Relaxed point defects in AlTaO4 (C2/m)

Each is one defect in a periodic cell, named by the atoms that it adds and removes. Nearby atoms may have rearranged, and its site needn't be the most stable one. Unless it was free, the lattice is the bulk crystal's, which may come from another functional.

One interstitial Co atom (Al12CoO48Ta12, net moment 1 μB), relaxed in r2SCAN with the lattice free:
73
Lattice="-4.1438 -5.6667 -6.1596 4.1438 -5.6667 6.1596 -8.0747 17.0002 6.134" pbc="T T T"
O -2.196 -5.669 -2.172
O -2.193 -1.907 -2.181
O -6.082 1.841 -2.236
O -8.305 3.777 -2.167
Al -1.798 -7.535 -1.93
Al -1.798 -3.803 -1.93
O -3.773 -0.002 -1.858
O -3.792 -3.788 -1.805
Ta -4.286 -1.916 -1.623
O -1.689 -7.543 -0.138
O -1.689 -3.794 -0.138
O -1.69 -0.002 -0.133
O -7.795 5.664 -0.139
O -4.414 -1.883 0.175
O -4.414 1.878 0.175
O -2.636 -5.669 1.71
Ta -1.848 -3.882 1.665
Ta -1.802 -0.002 1.68
Ta -1.848 3.878 1.665
Ta -7.951 5.664 1.659
Ta -7.871 9.457 1.657
O -2.286 -1.897 1.876
O -2.286 1.893 1.876
O -8.411 7.568 1.853
Al -4.23 -1.89 1.999
Al -4.23 1.886 1.999
Al -4.404 5.664 1.958
Al -10.384 11.331 1.995
Co 0.056 -5.669 2.122
O 0.054 -7.607 2.244
O 0.054 -3.731 2.244
O -3.893 -0.002 2.232
O -3.94 3.749 2.24
O -9.974 9.475 2.22
O 0.002 -0.002 2.279
O -6.087 1.878 2.259
O -6.176 5.664 2.283
O -1.961 -0.002 3.921
O -1.938 3.821 3.923
O -8.068 5.664 3.93
O -8.037 9.451 3.926
O -8.037 13.212 3.926
O 1.951 -3.764 3.978
O -4.162 1.885 3.992
O -4.207 5.664 3.971
Al 2.344 -5.669 4.241
Al -3.787 -0.002 4.201
Al -3.789 3.784 4.19
Al -3.789 7.545 4.19
O -5.749 11.331 4.341
O 0.352 -1.883 4.354
O -5.762 3.777 4.352
O -5.762 7.552 4.352
Ta -0.142 -3.755 4.536
Ta -0.177 -0.002 4.526
Ta -6.239 1.886 4.528
Ta -6.266 5.664 4.541
Ta -6.239 9.443 4.528
O -3.615 3.78 6.01
O -3.615 7.549 6.01
O -0.48 -0.002 6.303
O -6.386 5.664 6.345
O -6.354 9.444 6.338
O -6.354 13.218 6.338
Ta -3.727 7.538 7.817
O -4.239 5.664 8.001
O -4.268 9.428 8.013
Al -6.183 9.334 8.146
Al -6.183 13.328 8.146
O 0.204 1.913 8.4
O -1.943 3.784 8.418
O -5.831 7.521 8.379
O -5.884 11.331 8.388
